Relaxed point defects in BCSiP (P3m1)

Each is one defect in a periodic cell, named by the atoms that it adds and removes. Nearby atoms may have rearranged, and its site needn't be the most stable one. Unless it was free, the lattice is the bulk crystal's, which may come from another functional.

One interstitial H atom (B16C16HP16Si16, charge +1), loosely relaxed in r2SCAN:
65
Lattice="7.8332 -2.7135 5.2889 7.8332 -2.7135 -5.2889 1.5666 8.1405 5.2889" pbc="T T T"
C 7.842 -0.916 -3.301
Si 6.219 -1.838 -2.949
Si 9.463 -1.839 -2.918
P 14.042 -4.549 -0.776
P 6.251 -1.816 -0.696
P 9.421 -1.817 -0.686
P 12.535 -1.806 -0.721
P 4.697 0.903 -0.718
P 7.831 0.914 -0.707
P 10.964 0.906 -0.721
P 9.398 3.62 -0.719
B 12.531 -3.606 0.019
B 4.687 -0.904 0.014
B 7.835 -0.906 0.005
B 10.977 -0.898 0.019
B 3.132 1.819 0.021
B 6.261 1.815 0.011
B 9.403 1.814 0.012
B 7.839 4.522 0.017
C 12.536 -3.615 1.709
C 4.691 -0.904 1.704
C 7.837 -0.903 1.706
C 10.98 -0.899 1.708
C 14.105 -0.906 1.705
C 3.135 1.81 1.712
C 6.262 1.815 1.699
C 9.408 1.817 1.702
C 12.533 1.809 1.707
C 4.698 4.524 1.708
C 7.833 4.524 1.709
C 10.965 4.531 1.712
Si 6.25 -1.816 2.237
Si 9.422 -1.815 2.237
Si 7.835 0.927 2.236
Si 12.539 -1.806 2.285
Si 15.674 -1.759 2.32
Si 4.707 0.902 2.277
Si 10.97 0.909 2.28
Si 14.096 0.907 2.282
Si 3.133 3.62 2.285
Si 6.26 3.618 2.28
Si 9.401 3.622 2.284
Si 12.531 3.612 2.282
P 9.452 -1.831 4.509
P 7.835 0.974 4.515
P 10.967 0.908 4.572
P 14.099 0.907 4.571
P 6.255 3.62 4.569
P 9.4 3.625 4.57
P 12.535 3.619 4.572
P 4.689 6.332 4.571
B 7.821 -0.89 4.759
B 6.259 1.811 5.305
B 9.411 1.814 5.305
B 12.535 1.812 5.305
B 4.693 4.525 5.305
B 7.826 4.515 5.303
B 10.972 4.517 5.307
B 3.122 7.241 5.309
H 8.004 -1.143 6.177
C 9.404 1.815 6.994
C 7.831 4.517 6.993
C 10.971 4.518 6.995
Si 9.401 3.627 7.568
Si 12.532 3.616 7.572

One interstitial H atom (B16C16HP16Si16, atomic moments summing to 0.5 μB), loosely relaxed in r2SCAN:
65
Lattice="7.8332 -2.7135 5.2889 7.8332 -2.7135 -5.2889 1.5666 8.1405 5.2889" pbc="T T T"
C 7.835 -0.907 -3.234
Si 6.238 -1.828 -2.933
Si 9.431 -1.828 -2.933
P 14.062 -4.549 -0.792
P 6.248 -1.822 -0.691
P 9.424 -1.819 -0.688
P 12.545 -1.812 -0.719
P 4.697 0.902 -0.721
P 7.833 0.924 -0.69
P 10.967 0.904 -0.72
P 9.399 3.621 -0.721
B 12.545 -3.618 0.014
B 4.687 -0.905 0.016
B 7.836 -0.906 0.008
B 10.986 -0.902 0.018
B 3.127 1.809 0.015
B 6.258 1.814 0.018
B 9.409 1.817 0.018
B 7.838 4.527 0.015
H 15.665 -3.624 0.907
C 12.542 -3.622 1.708
C 4.688 -0.9 1.698
C 7.839 -0.905 1.699
C 10.99 -0.897 1.7
C 14.115 -0.91 1.708
C 3.128 1.805 1.71
C 6.255 1.813 1.698
C 9.415 1.817 1.7
C 12.539 1.809 1.707
C 4.7 4.52 1.706
C 7.833 4.527 1.709
C 10.964 4.531 1.708
Si 6.247 -1.822 2.252
Si 9.429 -1.82 2.253
Si 12.546 -1.81 2.28
Si 4.701 0.902 2.279
Si 7.835 0.93 2.253
Si 10.972 0.907 2.279
Si 14.106 0.904 2.28
Si 3.133 3.613 2.281
Si 6.264 3.614 2.28
Si 9.401 3.622 2.28
Si 12.532 3.618 2.28
Si 15.672 -1.778 2.354
P 9.442 -1.834 4.497
P 7.84 0.947 4.497
P 10.967 0.9 4.569
P 14.1 0.903 4.57
P 6.267 3.612 4.571
P 9.407 3.614 4.569
P 12.54 3.613 4.57
P 4.69 6.329 4.57
B 7.836 -0.907 4.689
B 6.278 1.798 5.304
B 9.402 1.8 5.304
B 12.535 1.806 5.301
B 4.702 4.52 5.303
B 7.836 4.508 5.305
B 10.976 4.511 5.307
B 3.126 7.242 5.305
C 9.4 1.804 6.999
C 7.84 4.507 6.987
C 10.974 4.511 6.986
Si 9.408 3.618 7.567
Si 12.536 3.614 7.569

One interstitial H atom (B39C39HP39Si39, charge -1), relaxed in r2SCAN:
157
Lattice="3.1333 10.854 -5.2889 -1.5666 8.1405 10.5779 7.8332 -2.7135 10.5779" pbc="T T T"
Si 3.133 9.126 -2.975
H 3.135 10.856 -2.107
P 1.569 6.334 -0.725
P 3.132 9.033 -0.72
P 4.708 11.764 -0.72
B 1.564 4.525 0.002
B 3.131 7.237 0.021
B 1.565 9.949 0.005
B 4.697 9.95 0.004
B 3.131 12.663 0.005
C -0.002 1.843 1.663
C 1.567 4.527 1.698
C 4.693 4.517 1.701
C 3.132 7.233 1.715
C 6.262 7.235 1.697
C 1.566 9.949 1.703
C 4.7 9.95 1.702
C 3.132 12.663 1.702
Si 1.493 0.861 2.314
Si -0.001 3.62 2.262
Si 3.124 3.597 2.27
Si 1.567 6.329 2.276
Si 4.697 6.326 2.275
Si 3.134 9.046 2.274
Si 6.266 9.044 2.273
Si 1.566 11.759 2.274
Si 4.7 11.758 2.275
Si 3.133 14.471 2.274
P 4.694 0.906 4.563
P -0.001 3.618 4.558
P 3.132 3.614 4.564
P 6.266 3.617 4.561
P 1.566 6.332 4.561
P 4.7 6.332 4.562
P 7.828 6.33 4.552
P 3.135 9.048 4.562
P 6.269 9.047 4.563
P 9.399 9.045 4.558
P 1.568 11.759 4.562
P 4.699 11.759 4.563
P 3.13 14.474 4.563
P 1.566 17.187 4.558
B 3.129 1.809 5.31
B 6.262 1.808 5.291
B 1.564 4.523 5.29
B 4.696 4.523 5.292
B 7.831 4.522 5.291
B -0.002 7.237 5.292
B 3.132 7.238 5.29
B 6.263 7.238 5.292
B 9.389 7.231 5.276
B 7.835 9.947 5.3
B 1.566 9.951 5.293
B 4.7 9.951 5.295
B 3.132 12.665 5.295
B 6.266 12.662 5.293
B 1.566 15.382 5.3
B 4.698 15.375 5.292
C 4.698 -0.905 6.986
C 3.137 1.811 7.004
C 6.265 1.809 6.987
C 1.567 4.521 6.987
C 4.699 4.523 6.989
C 7.83 4.518 6.987
C 0 7.236 6.987
C 3.132 7.237 6.985
C 6.261 7.237 6.988
C 9.37 7.218 6.953
C 4.705 9.948 6.992
C 7.856 9.936 6.992
C 1.568 9.951 6.988
C 3.134 12.668 6.991
C 6.272 12.657 6.99
C 1.568 15.402 6.991
C 4.705 15.37 6.988
C 3.163 18.07 6.953
Si 4.702 0.904 7.567
Si 3.135 3.618 7.566
Si 6.268 3.617 7.561
Si 9.414 3.634 7.56
Si 1.569 6.33 7.56
Si 4.7 6.334 7.562
Si 7.831 6.331 7.552
Si 0.001 9.046 7.567
Si 3.137 9.046 7.565
Si 6.286 9.049 7.562
Si 9.471 9.003 7.603
Si 7.841 11.738 7.561
Si 1.567 11.762 7.565
Si 4.701 11.759 7.564
Si 3.122 14.487 7.561
Si 6.268 14.467 7.562
P 7.832 0.91 9.841
P 6.265 3.617 9.849
P 1.57 6.329 9.842
P 4.699 6.333 9.849
P 7.833 6.331 9.848
P -0.002 9.044 9.847
P 6.265 14.471 9.849
P 4.699 17.185 9.847
P 4.7 0.9 9.853
P 3.132 3.618 9.852
P 3.129 9.046 9.852
P 6.269 9.046 9.854
P 9.39 9.049 9.858
P 1.565 11.756 9.852
P 4.699 11.757 9.851
P 7.834 11.753 9.853
P 3.128 14.473 9.854
B 7.831 -0.894 10.565
B 6.263 1.81 10.581
B 4.698 4.524 10.581
B 7.83 4.522 10.58
B 0.007 7.231 10.566
B 3.132 7.236 10.58
B 6.266 7.236 10.58
B 1.56 9.947 10.587
B 4.697 9.947 10.582
B 7.832 9.949 10.599
B 3.13 12.662 10.582
B 6.266 12.661 10.579
B 9.398 12.663 10.579
B 4.696 15.377 10.578
C 6.263 1.814 12.277
C 4.7 4.524 12.278
C 7.832 4.523 12.278
C 3.139 7.235 12.276
C 6.268 7.236 12.277
C 1.542 9.935 12.279
C 4.692 9.946 12.279
C 7.827 9.951 12.293
C 6.263 12.661 12.275
C 9.398 12.662 12.276
C 7.831 15.376 12.275
Si 1.57 6.329 12.84
Si 3.111 9.047 12.848
Si 4.695 11.755 12.85
Si 6.261 14.47 12.848
Si 6.265 3.618 12.851
Si 4.701 6.334 12.851
Si 7.834 6.332 12.85
Si 6.26 9.045 12.855
Si 7.83 11.76 12.855
Si 9.399 14.471 12.854
P 6.265 3.618 15.139
P 4.699 6.334 15.139
P 7.834 6.332 15.139
P 6.266 9.045 15.14
P 7.836 11.762 15.141
B 4.697 4.524 15.868
B 3.13 7.237 15.868
B 6.266 7.237 15.87
B 7.833 9.952 15.869
C 6.267 7.238 17.566
C 7.835 9.956 17.565
Si 4.699 6.332 18.143
Si 6.269 9.052 18.138
